Relaxed structures from a DFT study of these cases:
- HfI4 adsorbed on a full inhibitor layer of trimethoxy(propyl)silane (bound by Si(nPr)(OMe)3 + H* → SiC5H13O2* + CH4O; 2.8 per nm²) on amorphous SiO2 with 4.1 OH per nm²
- the reaction O-H* + HfI4 → O-HfI3* + HI at a full inhibitor layer of trimethoxy(propyl)silane (bound by Si(nPr)(OMe)3 + H* → SiC5H13O2* + CH4O; 2.8 per nm²) on amorphous SiO2 with 4.1 OH per nm²
- the reaction O-[C5H13O2Si]* + HfI4 → O-HfI3* + [C5H13O2Si]I at a full inhibitor layer of trimethoxy(propyl)silane (bound by Si(nPr)(OMe)3 + H* → SiC5H13O2* + CH4O; 2.8 per nm²) on amorphous SiO2 with 4.1 OH per nm²
- HfI4 adsorbed on a full inhibitor layer of trimethoxy(propyl)silane (bound by Si(nPr)(OMe)3 + H* → SiC5H13O2* + CH4O; 2.8 per nm²), less one molecule per cell, on amorphous SiO2 with 4.1 OH per nm²
- the reaction O-H* + HfI4 → O-HfI3* + HI at a full inhibitor layer of trimethoxy(propyl)silane (bound by Si(nPr)(OMe)3 + H* → SiC5H13O2* + CH4O; 2.8 per nm²), less one molecule per cell, on amorphous SiO2 with 4.1 OH per nm²
- the reaction O-[C5H13O2Si]* + HfI4 → O-HfI3* + [C5H13O2Si]I at a full inhibitor layer of trimethoxy(propyl)silane (bound by Si(nPr)(OMe)3 + H* → SiC5H13O2* + CH4O; 2.8 per nm²), less one molecule per cell, on amorphous SiO2 with 4.1 OH per nm²

They can include metastable forms and reference structures, such as a clean host or a free molecule. Learned potentials proposed many of the starting structures, and made any amorphous part.

A slab (C15H48HfI4O66Si32), relaxed in r2SCAN+rVV10 with the first 34 atoms held:
166
Lattice="12.0481 0 0 -0.1842 12.0409 0 0 0 30" pbc="T T F"
H 6.495 8.504 6
H 1.397 2.37 6.221
H 5.891 4.253 6.189
H 11.44 11.547 6.235
O 0.269 11.591 6.618
O 0.771 2.226 6.933
O 8.161 3.645 7.092
H 10.633 4.226 7.212
Si 6.606 3.958 7.436
Si 6.571 8.685 7.449
Si 0.771 0.764 7.654
O 7.192 10.182 7.744
H 2.94 4.14 7.884
Si 9.444 3.98 8.027
O 5.941 2.668 8.148
O 7.549 7.546 8.092
O 5.076 8.57 8.086
O 2.237 0.405 8.21
O 6.488 5.182 8.481
O 9.145 0.083 8.704
O 11.695 0.874 8.784
O 9.067 5.368 8.81
O 3.884 10.753 8.875
O 9.703 2.679 8.951
Si 7.654 6.183 8.968
Si 7.948 10.878 9.001
Si 3.326 0.06 9.346
Si 10.2 1.178 9.301
Si 4.285 9.267 9.312
O 8.806 9.659 9.647
O 2.968 8.441 9.835
O 6.863 11.426 10.101
O 5.329 9.28 10.562
O 2.308 11.819 10.685
Si 3.011 4.308 9.34
O 2.964 5.897 9.522
O 4.471 1.169 9.668
Si 5.371 2.518 9.671
O 4.387 3.753 9.99
O 1.802 3.6 10.163
O 7.305 6.468 10.513
Si 2.816 7.043 10.625
O 6.56 2.629 10.796
O 10.367 1.081 10.903
Si 9.218 9.47 11.202
O 1.392 6.811 11.392
O 10.706 10.026 11.405
O 11.756 3.254 11.607
O 4.118 7.059 11.608
Si 1.323 3.34 11.688
O 9.04 7.954 11.708
Si 7.134 11.469 11.713
O 9.099 3.148 11.851
Si 4.992 8.406 11.921
O 7.995 0.847 12.019
Si 10.507 2.298 11.961
Si 7.633 2.412 12
Si 7.686 7.088 11.951
Si 2.017 0.332 12.116
O 8.195 10.336 12.092
O 2.014 1.962 12.231
O 0.321 11.891 12.32
O 6.428 7.969 12.513
O 1.715 4.594 12.67
Si 11.452 10.627 12.702
O 5.927 11.312 12.782
Si 1.196 6.137 12.88
O 4.036 9.287 12.879
O 7.993 5.938 13.016
O 0.361 9.405 13.156
O 2.785 11.67 13.214
H 4.233 4.189 13.316
O 10.779 1.775 13.459
O 7.145 2.747 13.5
H 9.429 3.956 13.694
O 11.833 6.033 13.69
H 5.828 4.73 13.838
H 4.468 5.85 13.841
O 1.979 7.258 13.787
O 10.367 11.201 13.768
Si 3.391 10.343 13.916
C 4.765 4.817 14.035
Si 1.162 8.594 14.301
Si 5.966 11.323 14.431
Si 10.32 0.607 14.502
Si 8.601 5.785 14.519
O 9.361 4.345 14.575
O 9.68 6.982 14.758
O 2.292 9.598 14.845
O 8.797 1.003 14.867
Si 7.429 1.902 14.887
O 4.521 10.814 14.945
O 6.267 0.781 14.975
H 2.357 4.068 15.046
O 7.049 10.304 15.042
Si 11.238 6.722 15.098
H 0.183 4.155 15.26
H 4.217 7.633 15.288
O 0.052 8.087 15.342
H 2.523 1.549 15.363
H 9.816 9.465 15.407
C 4.427 4.417 15.464
H 2.689 5.71 15.522
H 4.66 3.362 15.631
O 7.457 5.736 15.644
H 0.677 2.495 15.682
C 2.947 4.666 15.749
H 2.216 11.856 15.704
O 11.225 0.597 15.821
H 7.001 6.564 15.908
C 0.127 3.367 16.002
O 6.053 8.025 16.138
C 2.534 0.793 16.16
O 7.241 2.828 16.169
H 11.133 3.122 16.183
H 7.456 3.772 16.156
H 5.057 4.966 16.167
C 4.645 7.868 16.264
Si 6.928 9.393 16.418
O 11.391 5.927 16.476
C 9.558 9.537 16.461
H 3.506 0.832 16.653
H 4.169 8.77 16.651
O 8.384 8.777 16.733
H 9.413 10.592 16.715
H 4.445 7.04 16.947
O 0.303 10.666 16.875
Si 0.104 0.198 17.113
O 1.511 1.044 17.11
H 10.368 9.145 17.067
O 0.676 3.826 17.273
Si 2.256 4.359 17.432
H 2.293 10.44 17.45
H 1.27 8.981 17.489
C 1.297 10.052 17.689
H 5.2 10.638 17.663
H 6.756 11.42 17.702
C 6.27 10.44 17.802
H 9.249 0.609 18.128
O 1.774 5.757 18.228
Hf 11.504 5.395 18.382
I 9.031 4.295 18.536
C 11.33 0.615 18.704
H 11.399 1.705 18.821
I 3.788 3.12 18.832
H 6.185 7.764 18.815
H 1.097 10.209 18.753
H 9.618 11.126 18.813
C 9.879 0.173 18.914
H 3.635 6.4 18.92
H 2.267 7.538 19.118
C 2.581 6.499 19.176
C 6.533 9.876 19.208
H 4.742 8.661 19.321
H 7.609 9.739 19.347
H 11.96 0.218 19.511
C 5.821 8.556 19.475
I 11.097 7.813 19.592
H 6.215 10.613 19.951
H 2.398 6.103 20.175
C 9.352 0.588 20.282
H 8.305 0.305 20.409
H 9.431 1.669 20.415
H 5.98 8.224 20.502
I 0.254 4.044 20.732
H 9.929 0.112 21.077

A slab (C10H35HfI3O64Si31), relaxed in r2SCAN+rVV10 with the first 34 atoms held:
144
Lattice="12.0481 0 0 -0.1842 12.0409 0 0 0 30" pbc="T T F"
H 6.495 8.504 6
H 1.397 2.37 6.221
H 5.891 4.253 6.189
H 11.44 11.547 6.235
O 0.269 11.591 6.618
O 0.771 2.226 6.933
O 8.161 3.645 7.092
H 10.633 4.226 7.212
Si 6.606 3.958 7.436
Si 6.571 8.685 7.449
Si 0.771 0.764 7.654
O 7.192 10.182 7.744
H 2.94 4.14 7.884
Si 9.444 3.98 8.027
O 5.941 2.668 8.148
O 7.549 7.546 8.092
O 5.076 8.57 8.086
O 2.237 0.405 8.21
O 6.488 5.182 8.481
O 9.145 0.083 8.704
O 11.695 0.874 8.784
O 9.067 5.368 8.81
O 3.884 10.753 8.875
O 9.703 2.679 8.951
Si 7.654 6.183 8.968
Si 7.948 10.878 9.001
Si 3.326 0.06 9.346
Si 10.2 1.178 9.301
Si 4.285 9.267 9.312
O 8.806 9.659 9.647
O 2.968 8.441 9.835
O 6.863 11.426 10.101
O 5.329 9.28 10.562
O 2.308 11.819 10.685
Si 3.021 4.305 9.33
O 3.024 5.898 9.484
O 4.473 1.162 9.664
Si 5.367 2.513 9.664
O 4.384 3.742 9.992
O 1.799 3.612 10.143
O 7.314 6.462 10.521
Si 2.844 7.03 10.592
O 6.559 2.63 10.773
O 10.347 1.091 10.903
Si 9.194 9.477 11.216
O 1.4 6.784 11.304
O 10.669 10.04 11.465
O 11.746 3.272 11.56
O 4.118 7.054 11.61
Si 1.317 3.33 11.664
O 9.022 7.961 11.73
Si 7.108 11.478 11.72
O 9.067 3.163 11.844
Si 10.49 2.332 11.931
Si 4.979 8.411 11.924
O 7.963 0.858 12.03
Si 7.601 2.423 11.997
Si 7.674 7.086 11.964
Si 1.989 0.316 12.114
O 8.162 10.339 12.101
O 1.987 1.945 12.203
O 0.294 11.874 12.304
O 6.412 7.965 12.52
O 1.736 4.577 12.644
Si 1.19 6.112 12.777
Si 11.409 10.653 12.762
O 5.895 11.319 12.785
O 4.018 9.293 12.875
O 7.977 5.95 13.049
O 2.712 11.638 13.24
O 0.266 9.407 13.264
O 10.761 1.837 13.432
O 11.752 6.047 13.44
O 7.055 2.786 13.472
H 9.368 3.86 13.644
O 1.933 7.211 13.73
O 10.361 11.292 13.829
Si 3.342 10.317 13.932
Si 1.126 8.526 14.311
Si 5.908 11.339 14.437
Si 10.264 0.721 14.502
O 9.317 4.235 14.532
Si 8.576 5.677 14.532
O 8.72 1.07 14.808
O 2.276 9.511 14.847
Si 7.344 1.949 14.869
Si 11.288 6.538 14.941
O 9.703 6.808 14.881
O 6.208 0.801 14.969
H 4.443 7.52 15.005
O 4.465 10.822 14.953
H 1.426 2.251 15.091
O 6.987 10.317 15.059
H 9.693 9.342 15.172
O 0.052 7.901 15.345
H 2.593 0.989 15.571
O 7.442 5.623 15.674
O 11.088 0.831 15.865
C 2.053 1.879 15.909
H 6.999 6.473 15.914
C 4.764 7.672 16.037
H 7.263 3.838 16.097
O 11.667 5.481 16.114
O 6.171 7.924 16.068
H 2.78 2.648 16.173
O 7.169 2.873 16.158
C 9.55 9.599 16.219
H 9.406 10.678 16.3
Si 6.918 9.357 16.4
H 4.202 8.501 16.469
H 4.561 6.766 16.61
O 8.429 8.896 16.749
O 0.508 11.038 16.677
H 10.435 9.319 16.784
Si 0.087 0.476 17.059
O 1.265 1.601 17.062
H 2.52 10.844 17.164
H 1.507 9.401 17.399
C 1.54 10.486 17.492
H 5.057 10.41 17.624
C 6.129 10.272 17.807
H 6.556 11.284 17.784
Hf 11.645 5.279 18.01
H 9.286 0.583 18.132
H 1.406 10.744 18.547
H 9.656 11.008 18.529
I 9.509 3.791 18.6
C 11.359 0.497 18.741
H 6.103 7.543 18.697
C 9.906 0.016 18.836
I 1.984 4.45 18.905
H 11.434 1.518 19.128
I 11.201 7.672 19.128
H 4.606 8.357 19.164
C 6.354 9.647 19.194
C 5.678 8.292 19.369
H 7.429 9.542 19.373
H 11.799 11.933 19.41
H 5.979 10.337 19.956
C 9.344 0.16 20.245
H 8.115 11.89 20.294
H 5.798 7.923 20.389
H 9.404 1.197 20.584
H 9.726 11.59 20.953

A molecule (C5H13IO2Si), relaxed in r2SCAN+rVV10:
22
C5H13IO2Si
Si -0.155 -0.153 0.543
C 1.354 0.994 -2.268
C 0.745 -0.4 -2.211
C -0.447 -0.503 -1.253
H 2.16 1.038 -3.002
H 0.604 1.739 -2.545
H 1.764 1.29 -1.3
H 0.416 -0.696 -3.211
H 1.509 -1.122 -1.912
H -1.242 0.189 -1.56
H -0.884 -1.507 -1.305
C 0.197 2.051 2.052
O 0.016 1.44 0.778
H 0.247 3.127 1.896
H 1.129 1.71 2.512
H -0.638 1.818 2.715
C -1.745 -1.998 1.76
O -1.379 -0.653 1.493
H -0.941 -2.521 2.282
H -2.632 -1.982 2.391
H -1.979 -2.537 0.837
I 1.9 -1.323 1.307
